Relaxed surfaces of CRbScAl4Se6 (F-43m)

Miller indices refer to the conventional cell with roughly a = 10.6 Å. A slab's termination, or an adsorbate's site, needn't be the most stable one. Unless it was free, the lattice is the bulk crystal's, which may come from another functional.

A (110) slab (12 Al, 3 C, 3 Rb, 3 Sc and 18 Se atoms), relaxed in r2SCAN+rVV10:
39
Lattice="7.4958 0 0 0 10.6007 0 0 0 27.1278" pbc="T T F"
Se 1.846 8.119 7.72
Se 5.65 8.119 7.72
Al 0 9.15 8.582
Se 3.748 0.129 9.332
Sc 3.748 7.834 9.433
Rb 0 5.505 9.584
Se 3.748 5.228 9.685
C 0 10.514 10.021
Al 1.692 0.832 10.275
Al 5.804 0.832 10.275
Se 1.856 2.719 11.649
Se 5.639 2.719 11.649
Al 0 9.294 11.601
Se 1.996 8.024 11.652
Se 5.5 8.024 11.652
Al 3.748 4.352 11.836
Se 0 0.058 13.564
Sc 0 2.734 13.564
C 3.748 5.343 13.564
Se 0 5.377 13.564
Al 2.161 6.54 13.564
Al 5.335 6.54 13.564
Rb 3.748 10.591 13.564
Al 3.748 4.352 15.292
Se 1.856 2.719 15.479
Se 5.639 2.719 15.479
Se 1.996 8.024 15.476
Se 5.5 8.024 15.476
Al 0 9.294 15.527
Al 1.692 0.832 16.853
Al 5.804 0.832 16.853
C 0 10.514 17.106
Se 3.748 5.228 17.443
Rb 0 5.505 17.544
Sc 3.748 7.834 17.695
Se 3.748 0.129 17.796
Al 0 9.15 18.546
Se 1.846 8.119 19.407
Se 5.65 8.119 19.407

A (110) slab (12 Al, 3 C, 3 Rb, 3 Sc and 18 Se atoms), relaxed in r2SCAN+rVV10 with the first 13 atoms held:
39
Lattice="7.4958 0 0 0 10.6007 0 0 0 25.5155" pbc="T T F"
Al 3.748 4.149 11.698
Se 1.866 2.65 11.936
Se 5.63 2.65 11.936
Se 1.882 7.95 11.952
Se 5.614 7.95 11.952
Al 0 9.449 12.189
C 0 0 13.818
Al 1.628 1.151 13.818
Al 5.868 1.151 13.818
Rb 0 5.3 13.818
Se 3.748 5.312 13.818
Sc 3.748 7.95 13.818
Se 3.748 10.589 13.818
Se 1.873 2.816 7.994
Se 5.623 2.816 7.994
Se 2.032 7.814 8.061
Se 5.464 7.814 8.061
Al 0 8.644 8.681
Al 3.748 3.893 8.766
Rb 3.748 0.049 9.636
Sc 0 2.755 9.727
Al 2.121 6.399 9.966
Al 5.375 6.399 9.966
C 3.748 5.301 10.138
Se 0 10.575 10.069
Se 0 5.313 10.393
Al 0 9.64 15.561
Se 1.9 2.646 15.758
Se 5.596 2.646 15.758
Al 3.748 4.191 15.892
Se 1.882 8.103 15.895
Se 5.613 8.103 15.895
Al 2.117 6.193 17.231
Al 5.379 6.193 17.231
Rb 3.748 0.059 17.358
Sc 0 2.622 17.379
C 3.748 5.307 17.428
Se 0 0.134 17.796
Se 0 5.307 18.11

A (111) slab (8 Al, 2 C, 2 Rb, 2 Sc and 12 Se atoms), relaxed in r2SCAN+rVV10 with the first 10 atoms held:
26
Lattice="7.4958 0 0 -3.7479 6.4916 0 0 0 27.6765" pbc="T T F"
Se 0 2.155 12.083
C 3.748 2.164 12.076
Se -1.882 5.414 12.083
Se 1.882 5.414 12.083
Sc 0 0 13.606
Al 3.748 2.164 14.07
Se 1.866 1.077 15.13
Se 5.63 1.077 15.13
Rb 0 4.328 15.136
Se 3.748 4.337 15.13
Se 3.748 0.13 8.956
Se 1.987 3.181 8.956
Se 5.509 3.181 8.956
Rb 0 0 9.129
Al 0 4.328 9.056
Al 3.748 0.317 11.341
Al 2.149 3.087 11.341
Al 5.347 3.087 11.341
Al 1.538 0.888 17.491
Al 5.958 0.888 17.491
Al 3.748 4.715 17.491
C 0 0 18.095
Se 3.748 0.118 18.382
Se 1.977 3.187 18.382
Se 5.519 3.187 18.382
Sc 0 4.328 19.281

A (731) slab (32 Al, 8 C, 8 Rb, 8 Sc and 48 Se atoms), relaxed in r2SCAN+rVV10 with the first 43 atoms held:
104
Lattice="12.9831 0 0 -2.1639 16.6208 0 0 0 27.6858" pbc="T T F"
Al 8.655 3.039 11.491
Al 3.104 6.431 11.728
Sc 0 3.381 11.805
Al 2.448 14.575 11.909
Se 1.077 0.996 12.148
Al 9.595 6.098 12.09
Rb 6.492 9.296 12.15
Se 7.569 0.985 12.16
Se 0.009 9.301 12.154
Se 2.155 4.503 12.835
C 8.655 4.507 12.84
Se 1.087 12.808 12.841
Se 7.578 12.818 12.829
Al 10.819 10.081 12.871
Al 5.268 13.474 13.108
Sc 2.164 10.423 13.185
Al 6.775 4.997 13.289
Se 3.241 8.039 13.528
Se 9.733 8.028 13.54
Al -1.224 13.141 13.47
Se 2.173 16.344 13.534
Rb 8.655 16.339 13.53
Se 5.414 3.23 14.221
Se 11.906 3.24 14.21
Se 4.319 11.545 14.215
C 10.819 11.55 14.22
Al 2.164 0.503 14.251
Al 9.595 3.895 14.488
Sc 6.492 0.845 14.565
Al 8.939 12.04 14.669
Al 3.104 3.563 14.85
Rb 0 6.761 14.91
Se 6.501 6.766 14.914
Se -1.087 15.071 14.92
Se 5.405 15.082 14.908
C 2.164 1.972 15.6
Se 8.646 1.967 15.596
Al 4.328 7.546 15.631
Se 1.087 10.283 15.59
Se 7.578 10.272 15.601
Sc 8.655 7.888 15.945
Al -1.224 10.938 15.869
Al 0.284 2.462 16.05
Se 4.165 4.355 7.991
Se 5.421 8.133 8.395
Se -0.774 8.361 8.481
Al 0.63 1.725 8.789
Se 0.505 4.002 9.008
Al 2.471 5.448 9.013
C -2.065 16.608 8.961
Sc 6.213 5.626 9.071
Se 6.473 11.799 9.181
Se 7.463 3.413 9.456
Al 3.499 8.413 9.546
Se 7.391 15.293 9.543
Al 10.203 8.517 9.598
Rb -0.053 11.891 9.593
Al 11.367 0.209 9.698
Se 8.706 6.808 9.901
Se 1.312 15.302 9.896
C 2.21 7.041 10.099
Al 4.637 12.452 10.376
Al -0.956 15.885 10.376
Al 0.319 7.556 10.478
Se 3.046 10.639 10.455
Sc 8.421 12.892 10.463
Se 9.792 10.588 10.646
Se 10.808 2.232 10.72
Rb 4.453 2.209 10.912
Al 5.515 15.554 11.032
Se 10.735 14.053 11.349
Se 11.961 5.814 11.539
Se 5.424 5.888 11.483
C 4.357 14.055 11.458
Se 3.14 5.558 16.201
Se 9.702 5.428 16.313
Al 5.283 10.652 16.338
Se 8.749 13.779 16.304
Rb 2.071 13.784 16.435
Se 11.95 0.59 16.84
Se 10.843 8.963 16.799
C 4.304 9.007 16.913
Se 5.266 0.757 16.976
Al 6.533 14.34 17.042
Al 2.379 9.062 17.249
Sc -1.86 14.855 17.369
Al 2.806 1.495 17.45
Al 9.723 0.896 17.639
Se 0.07 4.183 17.74
Se -0.98 12.477 17.692
Al 10.757 4.073 17.909
Rb 6.483 4.355 17.892
Se 5.275 12.466 17.88
C 6.601 15.932 18.102
Al 4.896 16.552 18.063
Se 7.583 7.909 18.391
Al 5.284 8.082 18.358
Se 1.017 7.771 18.509
Se 0.064 16.065 18.46
Sc 2.489 5.549 18.731
Rb 8.933 11.049 18.763
Se 3.34 3.134 19.042
Se 9.529 2.696 19.251
Se 4.466 6.622 19.937

A (331) slab (20 Al, 5 C, 5 Rb, 5 Sc and 30 Se atoms), relaxed in r2SCAN+rVV10 with the first 27 atoms held:
65
Lattice="7.4958 0 0 3.7479 16.3367 0 0 0 29.3727" pbc="T T F"
Sc 7.496 15.477 12.311
Al 3.748 6.244 12.814
Se 1.866 4.731 12.926
Se 5.63 4.731 12.926
Rb 3.748 12.897 12.919
Se 7.496 12.908 12.916
Al 7.496 0.973 13.552
Al 2.12 8.859 13.87
Al 5.376 8.859 13.87
C 3.748 7.738 14.135
Se 7.496 7.728 14.137
Se 5.63 15.905 14.127
Se 9.362 15.905 14.127
Sc 7.496 5.159 14.743
Al 7.496 12.263 15.246
Se 7.496 2.59 15.348
Rb 3.748 2.579 15.351
Se 5.614 10.75 15.358
Se 9.378 10.75 15.358
Al 3.748 6.991 15.983
Al 5.868 14.878 16.302
Al 9.124 14.878 16.302
Se 1.866 5.587 16.559
Se 5.63 5.587 16.559
Se 3.748 13.746 16.569
C 7.496 13.757 16.567
Sc 3.748 11.178 17.175
Se 5.638 9.095 7.831
Se 9.359 9.1 7.829
Al 7.497 10.266 8.449
Se 3.749 11.963 8.902
C 7.497 11.935 9.533
Sc 3.749 9.096 9.608
Al 5.813 12.869 9.579
Al 9.181 12.869 9.579
Se 5.744 15.189 10.162
Se 9.248 15.188 10.163
Rb 7.496 7.021 10.33
Se 3.747 6.634 10.466
Al 3.748 16.196 10.977
Se 3.749 1.755 11.09
Al 7.496 11.091 11.354
C 7.497 1.695 11.698
Se 5.499 9.875 11.653
Se 9.493 9.874 11.653
Al 1.67 2.727 11.775
Al 5.828 2.727 11.775
Al 7.497 1.668 17.587
Se 2.036 0.514 17.712
Se 5.461 0.515 17.712
Se 3.749 8.514 17.738
Rb 7.496 8.892 17.913
Al 1.704 4.063 18.362
Al 5.796 4.064 18.363
Al 7.494 13.022 18.448
C 7.498 3.246 18.8
Se 5.612 11.647 18.962
Se 9.377 11.648 18.961
Se 3.75 3.636 19.457
Sc 3.75 0.725 19.981
Se 7.489 14.554 20.286
Al 7.499 2.232 20.524
Rb 3.743 14.455 20.479
Se 5.652 1.434 21.583
Se 1.858 1.452 21.586

A (331) slab (20 Al, 5 C, 5 Rb, 5 Sc and 30 Se atoms), relaxed in r2SCAN+rVV10 with the first 27 atoms held:
65
Lattice="7.4958 0 0 3.7479 16.3367 0 0 0 29.3727" pbc="T T F"
Sc 7.496 15.477 12.311
Al 3.748 6.244 12.814
Se 1.866 4.731 12.926
Se 5.63 4.731 12.926
Rb 3.748 12.897 12.919
Se 7.496 12.908 12.916
Al 7.496 0.973 13.552
Al 2.12 8.859 13.87
Al 5.376 8.859 13.87
C 3.748 7.738 14.135
Se 7.496 7.728 14.137
Se 5.63 15.905 14.127
Se 9.362 15.905 14.127
Sc 7.496 5.159 14.743
Al 7.496 12.263 15.246
Se 7.496 2.59 15.348
Rb 3.748 2.579 15.351
Se 5.614 10.75 15.358
Se 9.378 10.75 15.358
Al 3.748 6.991 15.983
Al 5.868 14.878 16.302
Al 9.124 14.878 16.302
Se 1.866 5.587 16.559
Se 5.63 5.587 16.559
Se 3.748 13.746 16.569
C 7.496 13.757 16.567
Sc 3.748 11.178 17.175
Se 5.633 9.102 7.825
Se 9.356 9.1 7.827
Al 7.495 10.267 8.449
Se 3.748 11.96 8.894
C 7.496 11.94 9.531
Sc 3.748 9.096 9.608
Al 5.806 12.863 9.579
Al 9.185 12.863 9.578
Se 5.738 15.193 10.152
Se 9.254 15.193 10.153
Rb 7.497 7.026 10.345
Se 3.748 6.633 10.464
Al 3.748 16.232 10.901
Se 3.748 1.75 11.094
Al 7.496 11.093 11.354
Se 5.499 9.875 11.648
Se 9.494 9.877 11.649
C 7.496 1.691 11.699
Al 1.677 2.716 11.798
Al 5.819 2.716 11.798
Al 7.501 1.666 17.594
Se 2.042 0.516 17.709
Se 5.462 0.518 17.708
Se 3.747 8.51 17.736
Rb 7.496 8.916 17.946
Al 1.708 4.063 18.365
Al 5.798 4.062 18.365
Al 7.495 13.014 18.449
C 7.501 3.247 18.799
Se 5.608 11.651 18.951
Se 9.383 11.653 18.951
Se 3.753 3.636 19.459
Sc 3.754 0.725 19.986
Se 7.491 14.556 20.279
Al 7.499 2.235 20.527
Rb 3.753 14.417 20.464
Se 1.857 1.454 21.584
Se 5.646 1.456 21.586
